Relaxed surfaces of Ni5ZnAl2 (Pbam)

Miller indices refer to the conventional cell with roughly a = 5.0 Å, b = 9.7 Å, c = 3.7 Å. A slab's termination, or an adsorbate's site, needn't be the most stable one. Unless it was free, the lattice is the bulk crystal's, which may come from another functional.

A (041) slab (20 Al, 50 Ni and 10 Zn atoms), relaxed in r2SCAN+rVV10:
80
Lattice="4.9441 0 0 0 17.6887 0 0 0 22.3291" pbc="T T F"
Al 1.008 3.181 6.947
Zn 2.49 5.468 6.903
Al 1.464 12.026 6.947
Zn 4.926 14.313 6.903
Ni 0.008 5.458 7.146
Ni 1.429 7.682 7.114
Al 3.934 7.742 7.064
Ni 2.464 14.303 7.146
Ni 1.043 16.527 7.114
Al 3.482 16.587 7.064
Ni 2.251 1.044 7.165
Ni 4.709 1.038 7.157
Ni 3.527 3.275 7.208
Ni 0.221 9.888 7.165
Ni 2.707 9.882 7.157
Ni 3.889 12.12 7.208
Ni 1.447 4.592 9.022
Ni 1.025 13.436 9.022
Al 1.008 0.156 9.08
Ni 0.007 2.408 9.135
Ni 0.248 6.849 9.118
Ni 2.732 6.81 9.072
Al 1.464 9.001 9.08
Ni 2.465 11.252 9.135
Ni 2.224 15.693 9.118
Ni 4.684 15.655 9.072
Ni 3.538 0.217 9.178
Zn 2.466 2.412 9.159
Al 3.951 4.67 9.191
Ni 3.878 9.061 9.178
Zn 0.006 11.256 9.159
Al 3.465 13.514 9.191
Ni 1.426 1.523 11.139
Al 1.486 5.931 11.056
Ni 1.046 10.367 11.139
Al 0.986 14.775 11.056
Ni 0.277 3.776 11.156
Ni 2.749 3.767 11.173
Ni 3.898 6.021 11.19
Zn 0 8.194 11.165
Ni 2.472 8.194 11.165
Ni 2.195 12.621 11.156
Ni 4.667 12.611 11.173
Ni 3.518 14.865 11.19
Ni 0 17.038 11.165
Zn 2.472 17.038 11.165
Al 3.958 1.613 11.273
Al 3.458 10.457 11.273
Al 1.479 2.873 13.138
Al 0.993 11.718 13.138
Ni 2.72 0.695 13.211
Ni 2.479 5.136 13.194
Zn 4.938 5.132 13.17
Ni 1.066 7.327 13.151
Al 3.48 7.387 13.249
Ni 4.696 9.539 13.211
Zn 2.478 13.976 13.17
Ni 4.937 13.98 13.194
Ni 1.406 16.171 13.151
Al 3.936 16.232 13.249
Ni 0.26 0.733 13.257
Ni 3.919 2.952 13.307
Ni 2.212 9.578 13.257
Ni 3.497 11.796 13.307
Ni 1.055 4.268 15.121
Ni 1.417 13.112 15.121
Ni 2.48 2.085 15.183
Ni 2.237 6.506 15.172
Ni 4.723 6.5 15.164
Ni 3.515 8.705 15.215
Ni 4.936 10.929 15.183
Ni 0.235 15.35 15.172
Ni 2.693 15.344 15.164
Ni 3.901 17.55 15.215
Al 1.01 8.645 15.265
Al 1.462 17.49 15.265
Zn 0.018 2.075 15.426
Al 3.48 4.362 15.383
Zn 2.454 10.919 15.426
Al 3.936 13.206 15.383

A (201) slab (20 Al, 50 Ni and 10 Zn atoms), relaxed in r2SCAN+rVV10:
80
Lattice="8.8606 0 0 0 9.8299 0 0 0 22.582" pbc="T T F"
Zn 1.399 0.037 7.018
Zn 5.829 4.878 7.018
Al 3.447 6.239 6.955
Al 7.878 8.506 6.955
Ni 5.681 7.349 7.09
Ni 1.25 7.396 7.09
Ni 7.974 6.079 7.155
Ni 3.544 8.666 7.155
Al 3.74 1.346 7.273
Al 8.17 3.569 7.273
Ni 1.362 4.935 7.28
Ni 5.792 9.81 7.28
Ni 8.106 1.13 7.397
Ni 5.95 2.441 7.429
Ni 1.519 2.474 7.429
Ni 3.675 3.785 7.397
Ni 4.892 6.04 9.056
Al 0.435 6.259 9.111
Ni 2.647 7.368 9.058
Ni 7.078 7.376 9.058
Al 4.866 8.485 9.111
Ni 0.462 8.704 9.056
Ni 2.749 0.025 9.203
Ni 7.179 4.89 9.203
Zn 2.755 4.931 9.271
Zn 7.185 9.814 9.271
Ni 5.048 1.163 9.383
Al 0.667 1.327 9.399
Ni 7.32 2.445 9.425
Ni 2.889 2.47 9.425
Al 5.097 3.587 9.399
Ni 0.618 3.752 9.383
Al 6.232 6.24 11.086
Ni 4.013 7.367 11.109
Ni 8.444 7.377 11.109
Al 1.802 8.505 11.086
Ni 1.833 6.078 11.178
Ni 6.263 8.667 11.178
Zn 4.138 0 11.291
Ni 8.568 0 11.291
Ni 4.138 4.915 11.291
Zn 8.568 4.915 11.291
Ni 2.013 1.163 11.403
Ni 6.443 3.752 11.403
Al 6.475 1.325 11.496
Ni 4.263 2.463 11.473
Ni 8.693 2.452 11.473
Al 2.044 3.59 11.496
Ni 7.658 6.078 13.199
Al 3.179 6.242 13.183
Ni 0.957 7.385 13.157
Ni 5.387 7.359 13.157
Al 7.61 8.502 13.183
Ni 3.228 8.667 13.199
Zn 1.091 0.016 13.311
Zn 5.522 4.899 13.311
Ni 1.097 4.94 13.379
Ni 5.527 9.805 13.379
Ni 7.814 1.125 13.526
Al 3.411 1.345 13.471
Ni 1.199 2.453 13.524
Ni 5.629 2.461 13.524
Al 7.841 3.57 13.471
Ni 3.384 3.79 13.526
Ni 4.601 6.045 15.185
Ni 2.327 7.389 15.153
Ni 6.757 7.356 15.153
Ni 0.171 8.7 15.185
Ni 2.484 0.02 15.302
Ni 6.915 4.895 15.302
Al 0.106 6.261 15.309
Al 4.536 8.484 15.309
Ni 4.732 1.164 15.427
Ni 0.302 3.751 15.427
Ni 7.026 2.434 15.492
Ni 2.596 2.481 15.492
Al 0.399 1.324 15.627
Al 4.829 3.591 15.627
Zn 2.447 4.952 15.564
Zn 6.878 9.793 15.564

A (010) slab (16 Al, 40 Ni and 8 Zn atoms), relaxed in r2SCAN+rVV10:
64
Lattice="4.9441 0 0 0 7.3529 0 0 0 33.6397" pbc="T T F"
Zn 2.277 0 7.042
Ni 4.751 0 7.253
Ni 1.344 1.882 8.225
Ni 1.344 5.471 8.225
Al 3.843 1.964 8.272
Al 3.843 5.389 8.272
Ni 2.773 0 9.415
Ni 0.184 3.676 9.423
Ni 2.631 3.676 9.413
Ni 0.248 0 9.504
Al 1.472 1.825 10.585
Al 1.472 5.528 10.585
Ni 3.888 1.837 10.736
Ni 3.888 5.516 10.736
Zn 0.002 0 11.924
Ni 2.476 0 11.892
Zn 0.01 3.676 11.892
Ni 2.486 3.676 11.894
Ni 1.066 1.843 13.063
Ni 1.066 5.51 13.063
Al 3.479 1.839 13.235
Al 3.479 5.514 13.235
Ni 4.707 3.676 14.347
Ni 2.236 0 14.365
Ni 4.707 0 14.358
Ni 2.235 3.676 14.37
Al 1.004 1.838 15.487
Al 1.004 5.515 15.487
Ni 3.534 1.839 15.661
Ni 3.534 5.514 15.661
Ni 0 0 16.824
Zn 2.472 0 16.818
Ni 0 3.676 16.815
Zn 2.472 3.676 16.822
Ni 1.41 1.838 17.978
Ni 1.41 5.515 17.978
Al 3.94 1.839 18.153
Al 3.94 5.514 18.153
Ni 0.237 0 19.292
Ni 2.709 0 19.269
Ni 0.237 3.676 19.282
Ni 2.708 3.676 19.275
Al 1.465 1.838 20.405
Al 1.465 5.515 20.405
Ni 3.878 1.833 20.577
Ni 3.878 5.52 20.577
Ni 2.458 0 21.746
Zn 4.934 0 21.747
Ni 2.468 3.676 21.747
Zn 4.942 3.676 21.716
Ni 1.056 1.84 22.904
Ni 1.056 5.513 22.904
Al 3.472 1.852 23.054
Al 3.472 5.501 23.054
Ni 4.696 3.676 24.135
Ni 2.313 0 24.227
Ni 4.761 0 24.217
Ni 2.171 3.676 24.224
Al 1.101 1.713 25.367
Ni 3.6 1.794 25.415
Al 1.101 5.64 25.367
Ni 3.6 5.559 25.415
Ni 0.193 3.676 26.387
Zn 2.667 3.676 26.597

A (031) slab (20 Al, 50 Ni and 10 Zn atoms), relaxed in r2SCAN+rVV10 with the first 29 atoms held:
80
Lattice="4.9441 0 0 0 14.7741 0 0 0 25.9657" pbc="T T F"
Al 3.475 2.786 10.793
Zn 0 0.525 11.019
Ni 2.472 0.525 11.019
Al 1.469 13.039 11.245
Ni 3.882 13.158 11.379
Ni 0.239 10.926 11.637
Ni 2.711 10.914 11.624
Ni 1.41 8.682 11.882
Al 3.941 8.801 12.016
Ni 0 6.54 12.242
Zn 2.472 6.54 12.242
Al 1.003 4.28 12.468
Ni 3.534 4.399 12.602
Ni 4.705 2.154 12.847
Ni 2.233 2.167 12.86
Ni 1.062 14.697 13.105
Al 3.475 0.041 13.239
Zn 0 12.555 13.465
Ni 2.472 12.555 13.465
Al 1.469 10.294 13.691
Ni 3.882 10.413 13.825
Ni 0.239 8.181 14.083
Ni 2.711 8.169 14.07
Ni 1.41 5.937 14.328
Al 3.941 6.056 14.462
Ni 0 3.796 14.688
Zn 2.472 3.796 14.688
Al 1.003 1.535 14.915
Ni 3.534 1.654 15.048
Zn 2.523 11.896 7.16
Ni 1.414 14.014 7.185
Al 3.914 14.165 7.183
Ni 0.026 11.949 7.428
Al 1.046 9.693 7.529
Ni 3.568 9.832 7.78
Ni 2.277 7.634 8.042
Ni 4.744 7.631 8.04
Al 3.517 5.526 8.24
Ni 1.076 5.466 8.314
Zn 0.002 3.275 8.404
Ni 2.499 3.3 8.648
Al 1.493 1.064 8.744
Ni 3.909 1.12 8.904
Ni 2.712 13.65 9.2
Ni 0.239 13.678 9.224
Ni 1.435 11.429 9.405
Al 3.936 11.534 9.567
Ni 0.01 9.288 9.804
Zn 2.471 9.285 9.818
Al 1.015 7.046 10.067
Ni 3.545 7.116 10.154
Ni 2.238 4.922 10.418
Ni 4.699 4.878 10.378
Ni 1.04 2.671 10.618
Ni 2.235 14.225 15.335
Ni 4.722 14.187 15.303
Ni 1.076 11.98 15.552
Al 3.491 12.053 15.642
Zn 0.001 9.812 15.891
Ni 2.484 9.81 15.905
Al 1.467 7.565 16.138
Ni 3.91 7.673 16.294
Ni 2.711 5.435 16.502
Ni 0.25 5.471 16.531
Ni 1.425 3.186 16.756
Al 3.938 3.291 16.839
Ni 4.932 1.025 17.125
Zn 2.453 1.013 17.326
Ni 3.533 13.612 17.402
Al 1.024 13.56 17.464
Ni 4.74 11.446 17.668
Ni 2.26 11.451 17.669
Ni 1.084 9.241 17.931
Al 3.507 9.377 18.181
Ni 2.498 7.115 18.27
Zn 0.031 7.144 18.52
Al 1.455 4.925 18.642
Ni 3.911 4.956 18.594
Ni 0.251 2.844 18.808
Ni 2.696 2.901 18.839
